Relaxed structures from a DFT study of these cases:
- a 2-atom Cu cluster on bare rutile TiO2(110)
- a single Cu adatom on bare rutile TiO2(110)
- a 3-atom Cu cluster on bare rutile TiO2(110)
- a 4-atom Cu cluster on bare rutile TiO2(110)
- a 5-atom Cu cluster on bare rutile TiO2(110)
- a 6-atom Cu cluster on bare rutile TiO2(110)

They can include metastable forms and reference structures, such as a clean host or a free molecule. Learned potentials proposed many of the starting structures, and made any amorphous part.

A slab (Cu6H12O78Ti36, net moment 1.5 μB), relaxed in r2SCAN+rVV10 with the first 54 atoms held:
132
Lattice="10.9719 0 0 3.3121 10.4601 0 0 0 28.6" pbc="T T F"
H 0.693 0.504 2
H 3.074 2.247 2
H 5.455 3.991 2
H 7.836 5.734 2
H 10.216 7.477 2
H 12.597 9.221 2
H 6.2 1.511 2.433
O 2.484 1.582 2.391
O 4.865 3.325 2.391
H 8.581 3.255 2.433
H 10.962 4.998 2.433
O 7.245 5.068 2.391
H 2.371 6.741 2.433
O 9.626 6.812 2.391
H 4.751 8.485 2.433
O 12.007 8.555 2.391
H 7.132 10.228 2.433
O 3.415 10.298 2.391
O 6.676 0.872 3.001
O 9.057 2.615 3.001
O 11.438 4.358 3.001
O 2.846 6.102 3.001
O 5.227 7.845 3.001
O 7.608 9.588 3.001
Ti 0 0 4.27
Ti 5.486 0 4.27
O 9.032 0.152 4.27
O 4.321 1.591 4.27
Ti 2.381 1.743 4.27
Ti 7.867 1.743 4.27
O 11.413 1.895 4.27
O 6.701 3.335 4.27
Ti 4.761 3.487 4.27
Ti 10.247 3.487 4.27
O 2.821 3.639 4.27
O 9.082 5.078 4.27
Ti 1.656 5.23 4.27
Ti 7.142 5.23 4.27
O 5.202 5.382 4.27
O 11.463 6.822 4.27
Ti 4.037 6.973 4.27
Ti 9.523 6.973 4.27
O 7.583 7.125 4.27
O 2.871 8.565 4.27
Ti 6.417 8.717 4.27
Ti 11.903 8.717 4.27
O 9.964 8.869 4.27
O 5.252 10.308 4.27
O 6.676 0.872 5.538
O 9.057 2.615 5.538
O 11.438 4.358 5.538
O 2.846 6.102 5.538
O 5.227 7.845 5.538
O 7.608 9.588 5.538
O 2.408 1.738 6.308
O 4.778 3.474 6.307
O 7.158 5.215 6.301
O 9.53 6.951 6.291
O 11.928 8.708 6.285
O 3.341 10.455 6.299
Ti 10.723 7.824 7.439
Ti 13.107 9.584 7.443
Ti 1.226 0.861 7.459
Ti 3.6 2.618 7.48
O 2.431 4.181 7.549
Ti 5.972 4.349 7.474
Ti 8.341 6.084 7.475
O 9.57 9.412 7.55
O 8.644 0.697 7.56
O 4.739 1.029 7.561
O 11.022 2.439 7.553
Ti 9.071 2.603 7.635
O 7.123 2.77 7.565
Ti 11.453 4.34 7.616
O 9.502 4.512 7.569
O 4.81 5.93 7.553
O 11.881 6.258 7.562
O 7.189 7.67 7.556
Ti 5.237 7.828 7.635
O 3.293 8.004 7.574
Ti 7.626 9.575 7.617
O 5.671 9.747 7.565
Ti 6.684 0.867 7.661
Ti 2.86 6.093 7.661
O 0.028 0.005 8.839
O 7.142 5.214 8.847
O 9.533 6.965 8.809
O 11.92 8.714 8.788
O 2.397 1.739 8.862
O 4.777 3.482 8.859
O 11.48 4.326 9.546
O 7.615 9.602 9.546
O 6.659 0.883 9.561
O 9.064 2.608 9.562
O 2.876 6.047 9.562
O 5.25 7.818 9.562
Ti 0.029 -0.001 10.619
Ti 9.556 6.974 10.611
Ti 11.97 8.742 10.576
Ti 2.397 1.733 10.651
Ti 4.804 3.496 10.667
Ti 7.108 5.183 10.655
Ti 5.393 0.001 10.914
O 9.1 0.125 10.914
Ti 1.651 5.11 10.912
O 11.483 6.864 10.87
O 2.89 8.606 10.906
O 10.034 8.844 10.877
O 4.287 1.584 11.04
Ti 7.835 1.724 11.019
O 11.464 1.86 11.003
Ti 10.196 3.407 10.961
O 2.827 3.579 11.045
O 9.069 5.091 10.975
Ti 4.032 6.918 11.02
O 7.615 7.078 10.984
Ti 6.348 8.662 10.96
O 5.256 10.337 10.996
O 6.686 3.312 11.069
O 5.199 5.344 11.075
O 6.738 0.7 12.129
O 9.066 2.577 12.099
O 11.335 4.47 12.12
O 2.723 6.184 12.129
O 5.214 7.837 12.099
O 7.704 9.429 12.12
Cu 9.966 5.721 12.911
Cu 12.237 7.247 12.911
Cu 8.483 7.738 12.909
Cu 10.623 9.445 12.906
Cu 10.352 7.559 14.291
Cu 12.284 8.977 14.444

A slab (Cu6H12O78Ti36), relaxed in PBEsol with the first 54 atoms held:
132
Lattice="10.9719 0 0 3.3121 10.4601 0 0 0 28.6" pbc="T T F"
H 0.693 0.504 2
H 3.074 2.247 2
H 5.455 3.991 2
H 7.836 5.734 2
H 10.216 7.477 2
H 12.597 9.221 2
H 6.2 1.511 2.433
O 2.484 1.582 2.391
O 4.865 3.325 2.391
H 8.581 3.255 2.433
H 10.962 4.998 2.433
O 7.245 5.068 2.391
H 2.371 6.741 2.433
O 9.626 6.812 2.391
H 4.751 8.485 2.433
O 12.007 8.555 2.391
H 7.132 10.228 2.433
O 3.415 10.298 2.391
O 6.676 0.872 3.001
O 9.057 2.615 3.001
O 11.438 4.358 3.001
O 2.846 6.102 3.001
O 5.227 7.845 3.001
O 7.608 9.588 3.001
Ti 0 0 4.27
Ti 5.486 0 4.27
O 9.032 0.152 4.27
O 4.321 1.591 4.27
Ti 2.381 1.743 4.27
Ti 7.867 1.743 4.27
O 11.413 1.895 4.27
O 6.701 3.335 4.27
Ti 4.761 3.487 4.27
Ti 10.247 3.487 4.27
O 2.821 3.639 4.27
O 9.082 5.078 4.27
Ti 1.656 5.23 4.27
Ti 7.142 5.23 4.27
O 5.202 5.382 4.27
O 11.463 6.822 4.27
Ti 4.037 6.973 4.27
Ti 9.523 6.973 4.27
O 7.583 7.125 4.27
O 2.871 8.565 4.27
Ti 6.417 8.717 4.27
Ti 11.903 8.717 4.27
O 9.964 8.869 4.27
O 5.252 10.308 4.27
O 6.676 0.872 5.538
O 9.057 2.615 5.538
O 11.438 4.358 5.538
O 2.846 6.102 5.538
O 5.227 7.845 5.538
O 7.608 9.588 5.538
O 2.414 1.725 6.297
O 4.785 3.461 6.298
O 7.18 5.214 6.307
O 9.552 6.951 6.317
O 11.931 8.694 6.317
O 3.33 10.43 6.307
O 8.644 0.689 7.547
Ti 1.232 0.857 7.453
O 11.027 2.444 7.534
Ti 3.584 2.615 7.486
O 2.43 4.184 7.549
Ti 5.97 4.327 7.454
O 4.805 5.923 7.534
Ti 8.34 6.102 7.468
O 7.198 7.664 7.547
Ti 10.73 7.84 7.474
O 9.579 9.404 7.534
Ti 13.108 9.593 7.468
Ti 6.69 0.855 7.641
O 4.746 1.021 7.593
O 7.133 2.765 7.587
Ti 11.441 4.344 7.56
O 9.51 4.509 7.584
Ti 2.868 6.101 7.558
O 11.887 6.252 7.566
O 3.295 7.993 7.584
Ti 7.629 9.577 7.642
O 5.675 9.732 7.587
Ti 9.084 2.598 7.65
Ti 5.244 7.821 7.651
O 10.964 0.005 8.846
O 2.359 1.732 8.807
O 4.792 3.514 8.808
O 7.152 5.249 8.847
O 9.55 6.969 8.874
O 11.912 8.699 8.874
O 6.73 0.776 9.56
O 9.118 2.557 9.569
O 11.451 4.348 9.566
O 2.863 6.093 9.565
O 5.274 7.776 9.569
O 7.692 9.515 9.56
Ti 2.448 1.698 10.629
Ti 4.796 3.417 10.629
Ti 7.192 5.194 10.627
Ti 3.343 10.41 10.627
O 4.342 1.575 10.743
Ti 1.668 5.228 10.719
Ti 9.56 6.944 10.657
Ti 11.932 8.681 10.657
O 6.768 3.349 10.841
O 2.867 3.588 10.786
O 5.23 10.257 10.841
Ti 8.864 10.383 10.939
O 9.056 0.066 11.028
Ti 7.952 1.693 10.951
Ti 10.244 3.461 11.034
O 9.11 5.088 11.003
O 11.489 6.798 11.018
Ti 4.075 6.979 11.034
O 7.669 7.086 11.029
O 2.865 8.55 11.003
Ti 6.453 8.63 10.951
O 11.434 1.787 11.074
O 5.311 5.337 11.076
O 10.02 8.804 11.085
O 6.591 1.001 12.12
O 9.06 2.589 12.104
O 5.263 7.843 12.105
O 7.521 9.718 12.12
O 11.526 4.201 12.172
O 2.979 5.98 12.17
Cu 1.357 2.244 12.919
Cu 4.608 4.621 12.919
Cu 3.005 0.507 12.963
Cu 5.764 2.525 12.964
Cu 2.18 4.529 13.187
Cu 3.557 2.648 13.705

A slab (Cu6H12O78Ti36, net moment 0.1 μB), relaxed in rev-vdW-DF2 with the first 54 atoms held:
132
Lattice="10.9719 0 0 3.3121 10.4601 0 0 0 28.6" pbc="T T F"
H 0.693 0.504 2
H 3.074 2.247 2
H 5.455 3.991 2
H 7.836 5.734 2
H 10.216 7.477 2
H 12.597 9.221 2
H 6.2 1.511 2.433
O 2.484 1.582 2.391
O 4.865 3.325 2.391
H 8.581 3.255 2.433
H 10.962 4.998 2.433
O 7.245 5.068 2.391
H 2.371 6.741 2.433
O 9.626 6.812 2.391
H 4.751 8.485 2.433
O 12.007 8.555 2.391
H 7.132 10.228 2.433
O 3.415 10.298 2.391
O 6.676 0.872 3.001
O 9.057 2.615 3.001
O 11.438 4.358 3.001
O 2.846 6.102 3.001
O 5.227 7.845 3.001
O 7.608 9.588 3.001
Ti 0 0 4.27
Ti 5.486 0 4.27
O 9.032 0.152 4.27
O 4.321 1.591 4.27
Ti 2.381 1.743 4.27
Ti 7.867 1.743 4.27
O 11.413 1.895 4.27
O 6.701 3.335 4.27
Ti 4.761 3.487 4.27
Ti 10.247 3.487 4.27
O 2.821 3.639 4.27
O 9.082 5.078 4.27
Ti 1.656 5.23 4.27
Ti 7.142 5.23 4.27
O 5.202 5.382 4.27
O 11.463 6.822 4.27
Ti 4.037 6.973 4.27
Ti 9.523 6.973 4.27
O 7.583 7.125 4.27
O 2.871 8.565 4.27
Ti 6.417 8.717 4.27
Ti 11.903 8.717 4.27
O 9.964 8.869 4.27
O 5.252 10.308 4.27
O 6.676 0.872 5.538
O 9.057 2.615 5.538
O 11.438 4.358 5.538
O 2.846 6.102 5.538
O 5.227 7.845 5.538
O 7.608 9.588 5.538
O 2.415 1.718 6.311
O 4.791 3.458 6.311
O 7.181 5.209 6.319
O 9.555 6.948 6.326
O 11.932 8.689 6.327
O 3.335 10.427 6.319
Ti 1.23 0.856 7.478
O 11.03 2.44 7.549
Ti 3.591 2.605 7.503
Ti 5.971 4.328 7.478
O 4.809 5.919 7.549
Ti 8.348 6.092 7.486
Ti 10.735 7.833 7.497
Ti 13.114 9.583 7.486
O 8.644 0.686 7.564
O 4.746 1.022 7.616
O 7.132 2.765 7.62
O 2.432 4.181 7.558
Ti 11.447 4.337 7.582
O 9.509 4.507 7.611
Ti 2.873 6.093 7.578
O 11.889 6.25 7.592
O 7.2 7.664 7.564
O 3.297 7.993 7.611
O 9.58 9.403 7.553
O 5.676 9.732 7.62
Ti 6.696 0.851 7.661
Ti 9.084 2.592 7.702
Ti 5.25 7.819 7.702
Ti 7.631 9.57 7.662
O 2.362 1.742 8.85
O 10.96 0.012 8.879
O 4.782 3.515 8.851
O 7.147 5.255 8.881
O 9.546 6.97 8.905
O 11.913 8.702 8.905
O 6.732 0.769 9.599
O 9.134 2.544 9.608
O 11.464 4.326 9.597
O 2.88 6.074 9.595
O 5.282 7.757 9.609
O 7.699 9.511 9.599
Ti 2.446 1.69 10.672
Ti 4.806 3.415 10.673
Ti 7.196 5.192 10.669
Ti 9.561 6.94 10.698
Ti 11.937 8.677 10.698
Ti 3.344 10.407 10.668
O 4.347 1.568 10.823
Ti 1.678 5.217 10.768
O 6.772 3.335 10.871
O 2.877 3.578 10.876
O 5.242 10.25 10.871
Ti 7.952 1.693 11.019
O 9.111 5.077 11.04
O 2.876 8.545 11.038
Ti 6.452 8.632 11.02
Ti 8.868 10.378 10.966
O 9.066 0.064 11.083
O 11.454 1.785 11.147
Ti 10.266 3.459 11.095
O 11.492 6.792 11.051
Ti 4.072 6.956 11.094
O 7.668 7.076 11.084
O 10.023 8.8 11.137
O 5.307 5.317 11.153
O 6.608 0.98 12.184
O 9.068 2.59 12.173
O 11.536 4.228 12.218
O 2.945 5.983 12.213
O 5.259 7.837 12.174
O 7.534 9.698 12.185
Cu 3.054 0.47 13.124
Cu 1.376 2.174 13.077
Cu 5.788 2.459 13.129
Cu 4.686 4.577 13.081
Cu 2.209 4.505 13.306
Cu 3.574 2.626 13.931

A slab (Cu6H12O78Ti36, net moment 0.4 μB), relaxed in PBEsol with the first 54 atoms held:
132
Lattice="10.9719 0 0 3.3121 10.4601 0 0 0 28.6" pbc="T T F"
H 0.693 0.504 2
H 3.074 2.247 2
H 5.455 3.991 2
H 7.836 5.734 2
H 10.216 7.477 2
H 12.597 9.221 2
H 6.2 1.511 2.433
O 2.484 1.582 2.391
O 4.865 3.325 2.391
H 8.581 3.255 2.433
H 10.962 4.998 2.433
O 7.245 5.068 2.391
H 2.371 6.741 2.433
O 9.626 6.812 2.391
H 4.751 8.485 2.433
O 12.007 8.555 2.391
H 7.132 10.228 2.433
O 3.415 10.298 2.391
O 6.676 0.872 3.001
O 9.057 2.615 3.001
O 11.438 4.358 3.001
O 2.846 6.102 3.001
O 5.227 7.845 3.001
O 7.608 9.588 3.001
Ti 0 0 4.27
Ti 5.486 0 4.27
O 9.032 0.152 4.27
O 4.321 1.591 4.27
Ti 2.381 1.743 4.27
Ti 7.867 1.743 4.27
O 11.413 1.895 4.27
O 6.701 3.335 4.27
Ti 4.761 3.487 4.27
Ti 10.247 3.487 4.27
O 2.821 3.639 4.27
O 9.082 5.078 4.27
Ti 1.656 5.23 4.27
Ti 7.142 5.23 4.27
O 5.202 5.382 4.27
O 11.463 6.822 4.27
Ti 4.037 6.973 4.27
Ti 9.523 6.973 4.27
O 7.583 7.125 4.27
O 2.871 8.565 4.27
Ti 6.417 8.717 4.27
Ti 11.903 8.717 4.27
O 9.964 8.869 4.27
O 5.252 10.308 4.27
O 6.676 0.872 5.538
O 9.057 2.615 5.538
O 11.438 4.358 5.538
O 2.846 6.102 5.538
O 5.227 7.845 5.538
O 7.608 9.588 5.538
O 2.426 1.749 6.308
O 4.78 3.473 6.324
O 7.159 5.215 6.318
O 9.533 6.953 6.307
O 11.921 8.7 6.291
O 3.335 10.447 6.286
Ti 1.212 0.865 7.428
O 11.025 2.444 7.548
Ti 3.597 2.611 7.49
Ti 5.974 4.349 7.476
Ti 8.352 6.093 7.469
Ti 10.736 7.84 7.46
Ti 13.107 9.573 7.451
O 8.643 0.697 7.566
O 4.739 1.026 7.578
Ti 9.07 2.605 7.631
O 7.122 2.772 7.566
O 2.428 4.18 7.568
Ti 11.454 4.35 7.595
O 9.504 4.515 7.569
O 4.813 5.925 7.555
O 11.882 6.252 7.572
O 7.194 7.67 7.558
Ti 5.242 7.831 7.632
O 3.294 8.001 7.578
O 9.567 9.413 7.56
Ti 7.623 9.581 7.595
O 5.679 9.745 7.559
Ti 6.69 0.865 7.669
Ti 2.865 6.088 7.67
O 0.048 0.018 8.774
O 9.527 6.96 8.845
O 11.904 8.7 8.797
O 2.396 1.737 8.868
O 4.785 3.487 8.883
O 7.149 5.218 8.877
O 6.668 0.901 9.572
O 9.044 2.636 9.56
O 11.455 4.338 9.564
O 2.897 6.052 9.572
O 5.267 7.793 9.562
O 7.617 9.579 9.565
Ti 2.415 1.748 10.649
Ti 9.544 6.97 10.625
Ti 11.92 8.707 10.616
Ti 14.27 10.429 10.553
Ti 4.788 3.486 10.67
Ti 7.151 5.216 10.664
O 9.092 0.137 10.768
O 2.897 8.598 10.764
Ti 10.303 3.585 10.929
O 11.43 6.824 10.92
Ti 6.548 8.714 10.932
O 9.978 8.808 10.928
Ti 5.504 0.028 10.991
O 4.341 1.629 11.038
Ti 7.918 1.801 10.954
O 11.479 1.869 11.011
O 2.884 3.618 11.041
O 9.059 5.094 11.02
Ti 1.707 5.212 10.992
Ti 4.128 6.978 10.955
O 7.611 7.071 11.023
O 5.268 10.352 11.011
O 6.711 3.35 11.069
O 5.241 5.358 11.075
O 6.846 0.698 12.136
O 9.191 2.483 12.127
O 11.465 4.368 12.087
O 2.751 6.289 12.136
O 5.161 7.986 12.129
O 7.646 9.585 12.088
Cu 10.618 1.368 12.868
Cu 12.66 7.724 12.933
Cu 4.524 9.681 12.871
Cu 11.198 9.701 12.93
Cu 13.312 9.735 13.874
Cu 0.785 0.557 14.724

A slab (Cu6H12O78Ti36, net moment 0.7 μB), relaxed in rev-vdW-DF2 with the first 54 atoms held:
132
Lattice="10.9719 0 0 3.3121 10.4601 0 0 0 28.6" pbc="T T F"
H 0.693 0.504 2
H 3.074 2.247 2
H 5.455 3.991 2
H 7.836 5.734 2
H 10.216 7.477 2
H 12.597 9.221 2
H 6.2 1.511 2.433
O 2.484 1.582 2.391
O 4.865 3.325 2.391
H 8.581 3.255 2.433
H 10.962 4.998 2.433
O 7.245 5.068 2.391
H 2.371 6.741 2.433
O 9.626 6.812 2.391
H 4.751 8.485 2.433
O 12.007 8.555 2.391
H 7.132 10.228 2.433
O 3.415 10.298 2.391
O 6.676 0.872 3.001
O 9.057 2.615 3.001
O 11.438 4.358 3.001
O 2.846 6.102 3.001
O 5.227 7.845 3.001
O 7.608 9.588 3.001
Ti 0 0 4.27
Ti 5.486 0 4.27
O 9.032 0.152 4.27
O 4.321 1.591 4.27
Ti 2.381 1.743 4.27
Ti 7.867 1.743 4.27
O 11.413 1.895 4.27
O 6.701 3.335 4.27
Ti 4.761 3.487 4.27
Ti 10.247 3.487 4.27
O 2.821 3.639 4.27
O 9.082 5.078 4.27
Ti 1.656 5.23 4.27
Ti 7.142 5.23 4.27
O 5.202 5.382 4.27
O 11.463 6.822 4.27
Ti 4.037 6.973 4.27
Ti 9.523 6.973 4.27
O 7.583 7.125 4.27
O 2.871 8.565 4.27
Ti 6.417 8.717 4.27
Ti 11.903 8.717 4.27
O 9.964 8.869 4.27
O 5.252 10.308 4.27
O 6.676 0.872 5.538
O 9.057 2.615 5.538
O 11.438 4.358 5.538
O 2.846 6.102 5.538
O 5.227 7.845 5.538
O 7.608 9.588 5.538
O 2.425 1.747 6.319
O 4.782 3.473 6.334
O 7.159 5.213 6.328
O 9.535 6.953 6.318
O 11.921 8.699 6.304
O 3.337 10.447 6.298
Ti 1.215 0.868 7.453
Ti 3.597 2.613 7.51
Ti 5.971 4.352 7.499
Ti 8.349 6.092 7.49
Ti 10.734 7.839 7.481
Ti 13.107 9.577 7.469
O 8.643 0.696 7.586
O 4.739 1.026 7.603
O 11.026 2.442 7.568
O 7.122 2.772 7.593
O 2.43 4.18 7.588
Ti 11.454 4.349 7.623
O 9.504 4.515 7.592
O 4.813 5.925 7.578
O 11.882 6.253 7.6
O 7.193 7.669 7.577
O 3.293 8.002 7.602
O 9.568 9.412 7.584
Ti 7.624 9.581 7.623
O 5.677 9.746 7.583
Ti 6.689 0.866 7.711
Ti 9.069 2.605 7.659
Ti 2.864 6.09 7.711
Ti 5.241 7.833 7.658
O 0.043 0.017 8.813
O 11.907 8.704 8.838
O 2.396 1.738 8.901
O 4.785 3.485 8.917
O 7.151 5.218 8.912
O 9.525 6.96 8.877
O 6.674 0.894 9.614
O 9.05 2.629 9.601
O 11.459 4.33 9.602
O 2.898 6.052 9.614
O 5.268 7.793 9.6
O 7.618 9.575 9.603
Ti 3.314 10.433 10.598
Ti 2.421 1.746 10.692
Ti 4.791 3.482 10.714
Ti 7.154 5.212 10.709
Ti 9.546 6.964 10.665
Ti 11.924 8.703 10.657
O 9.097 0.133 10.844
O 2.9 8.594 10.833
Ti 7.932 1.798 11.013
Ti 10.316 3.579 10.977
O 11.439 6.823 10.958
Ti 4.136 6.982 11.009
Ti 6.552 8.719 10.978
O 9.986 8.809 10.973
Ti 5.519 0.025 11.057
O 4.343 1.621 11.087
O 11.478 1.862 11.064
O 6.716 3.344 11.124
O 2.884 3.615 11.095
O 9.067 5.091 11.064
Ti 1.716 5.217 11.057
O 5.242 5.357 11.129
O 7.616 7.07 11.073
O 5.267 10.344 11.053
O 6.849 0.7 12.209
O 9.193 2.488 12.196
O 11.468 4.369 12.155
O 2.759 6.286 12.207
O 5.17 7.979 12.194
O 7.65 9.581 12.155
Cu 10.607 1.376 13.006
Cu 4.533 9.653 13.011
Cu 12.69 7.732 13.083
Cu 11.221 9.721 13.08
Cu 13.334 9.746 14.089
Cu 0.88 0.617 14.848
